Relaxed structures: Fr2PdH6

One point defect at a time was put into Fr2PdH6: H vacancy; H interstitial. The perfect cell has 36 atoms. Its lattice was held, and the atoms relaxed.

Fr2PdH6 (Fm-3m), relaxed in r2SCAN+D3(BJ):
{"group": "Fm-3m", "cell": {"a": 9.09}, "sites": [["Fr", "8c", 0.25, 0.25, 0.25], ["H", "24e", 0, 0, 0.1793], ["Pd", "4a", 0, 0, 0]]}

A neutral H vacancy in Fr2PdH6 (Fm-3m), 36-atom cell, spin-polarized, relaxed in HSE06:
{"group": "P4mm", "cell": {"a": 9.191, "c": 9.191}, "sites": [["Fr", "4d", 0.2489, 0.2489, 0.2493], ["Fr", "4d", 0.2511, 0.2511, 0.7513], ["H", "1a", 0, 0, 0.1783], ["H", "1a", 0, 0, 0.8246], ["H", "1b", 0.5, 0.5, 0.8167], ["H", "2c", 0, 0.5, 0.3219], ["H", "2c", 0, 0.5, 0.6755], ["H", "4e", 0, 0.1768, 0.0005], ["H", "4e", 0, 0.3231, 0.4993], ["H", "4f", 0.1769, 0.5, 0.4989], ["H", "4f", 0.3216, 0.5, 0.0031], ["Pd", "1a", 0, 0, 0.001], ["Pd", "1b", 0.5, 0.5, 0.9964], ["Pd", "2c", 0, 0.5, 0.4988]]}

A neutral H vacancy in Fr2PdH6 (Fm-3m), 36-atom cell, spin-polarized, relaxed in PBEsol:
{"group": "P4mm", "cell": {"a": 9.026, "c": 9.026}, "sites": [["Fr", "4d", 0.2496, 0.2496, 0.2496], ["Fr", "4d", 0.2504, 0.2504, 0.7507], ["H", "1a", 0, 0, 0.1818], ["H", "1a", 0, 0, 0.8201], ["H", "1b", 0.5, 0.5, 0.8143], ["H", "2c", 0, 0.5, 0.3185], ["H", "2c", 0, 0.5, 0.6801], ["H", "4e", 0, 0.1808, 0.0003], ["H", "4e", 0, 0.3191, 0.4998], ["H", "4f", 0.1809, 0.5, 0.4996], ["H", "4f", 0.318, 0.5, 0.0024], ["Pd", "1a", 0, 0, 0.0008], ["Pd", "1b", 0.5, 0.5, 0.9964], ["Pd", "2c", 0, 0.5, 0.4994]]}

A neutral H vacancy in Fr2PdH6 (Fm-3m), 36-atom cell, spin-polarized, relaxed in r2SCAN:
{"group": "P4mm", "cell": {"a": 9.175, "c": 9.175}, "sites": [["Fr", "4d", 0.2494, 0.2494, 0.2495], ["Fr", "4d", 0.2507, 0.2507, 0.7509], ["H", "1a", 0, 0, 0.179], ["H", "1a", 0, 0, 0.8235], ["H", "1b", 0.5, 0.5, 0.8157], ["H", "2c", 0, 0.5, 0.3213], ["H", "2c", 0, 0.5, 0.6767], ["H", "4e", 0, 0.1777, 0.0005], ["H", "4e", 0, 0.3223, 0.4996], ["H", "4f", 0.1778, 0.5, 0.4993], ["H", "4f", 0.321, 0.5, 0.0026], ["Pd", "1a", 0, 0, 0.0009], ["Pd", "1b", 0.5, 0.5, 0.9962], ["Pd", "2c", 0, 0.5, 0.4991]]}

A neutral H vacancy in Fr2PdH6 (Fm-3m), 36-atom cell, spin-polarized, relaxed in r2SCAN+D3(BJ):
{"group": "P4mm", "cell": {"a": 9.09, "c": 9.09}, "sites": [["Fr", "4d", 0.2495, 0.2495, 0.2494], ["Fr", "4d", 0.2508, 0.2508, 0.7511], ["H", "1a", 0, 0, 0.1807], ["H", "1a", 0, 0, 0.8222], ["H", "1b", 0.5, 0.5, 0.8142], ["H", "2c", 0, 0.5, 0.3197], ["H", "2c", 0, 0.5, 0.6782], ["H", "4e", 0, 0.1792, 0.0007], ["H", "4e", 0, 0.3207, 0.4995], ["H", "4f", 0.1793, 0.5, 0.4993], ["H", "4f", 0.3195, 0.5, 0.0027], ["Pd", "1a", 0, 0, 0.0012], ["Pd", "1b", 0.5, 0.5, 0.9963], ["Pd", "2c", 0, 0.5, 0.4991]]}

A neutral H interstitial in Fr2PdH6 (Fm-3m), 36-atom cell, spin-polarized, relaxed in HSE06:
{"group": "Pm-3m", "cell": {"a": 9.191}, "sites": [["Fr", "8g", 0.2499, 0.2499, 0.2499], ["H", "1b", 0.5, 0.5, 0.5], ["H", "6e", 0, 0, 0.1769], ["H", "6f", 0.177, 0.5, 0.5], ["H", "12h", 0, 0.3231, 0.5], ["Pd", "1a", 0, 0, 0], ["Pd", "3c", 0, 0.5, 0.5]]}

A neutral H interstitial in Fr2PdH6 (Fm-3m), 36-atom cell, spin-polarized, relaxed in PBEsol:
{"group": "Pm-3m", "cell": {"a": 9.026}, "sites": [["Fr", "8g", 0.2502, 0.2502, 0.2502], ["H", "1b", 0.5, 0.5, 0.5], ["H", "6e", 0, 0, 0.1808], ["H", "6f", 0.1812, 0.5, 0.5], ["H", "12h", 0, 0.3192, 0.5], ["Pd", "1a", 0, 0, 0], ["Pd", "3c", 0, 0.5, 0.5]]}

A neutral H interstitial in Fr2PdH6 (Fm-3m), 36-atom cell, spin-polarized, relaxed in r2SCAN:
{"group": "Pm-3m", "cell": {"a": 9.175}, "sites": [["Fr", "8g", 0.2499, 0.2499, 0.2499], ["H", "1b", 0.5, 0.5, 0.5], ["H", "6e", 0, 0, 0.1777], ["H", "6f", 0.178, 0.5, 0.5], ["H", "12h", 0, 0.3223, 0.5], ["Pd", "1a", 0, 0, 0], ["Pd", "3c", 0, 0.5, 0.5]]}

A neutral H interstitial in Fr2PdH6 (Fm-3m), 36-atom cell, spin-polarized, relaxed in r2SCAN+D3(BJ):
{"group": "Pm-3m", "cell": {"a": 9.09}, "sites": [["Fr", "8g", 0.2502, 0.2502, 0.2502], ["H", "1b", 0.5, 0.5, 0.5], ["H", "6e", 0, 0, 0.1793], ["H", "6f", 0.1794, 0.5, 0.5], ["H", "12h", 0, 0.3208, 0.5], ["Pd", "1a", 0, 0, 0], ["Pd", "3c", 0, 0.5, 0.5]]}
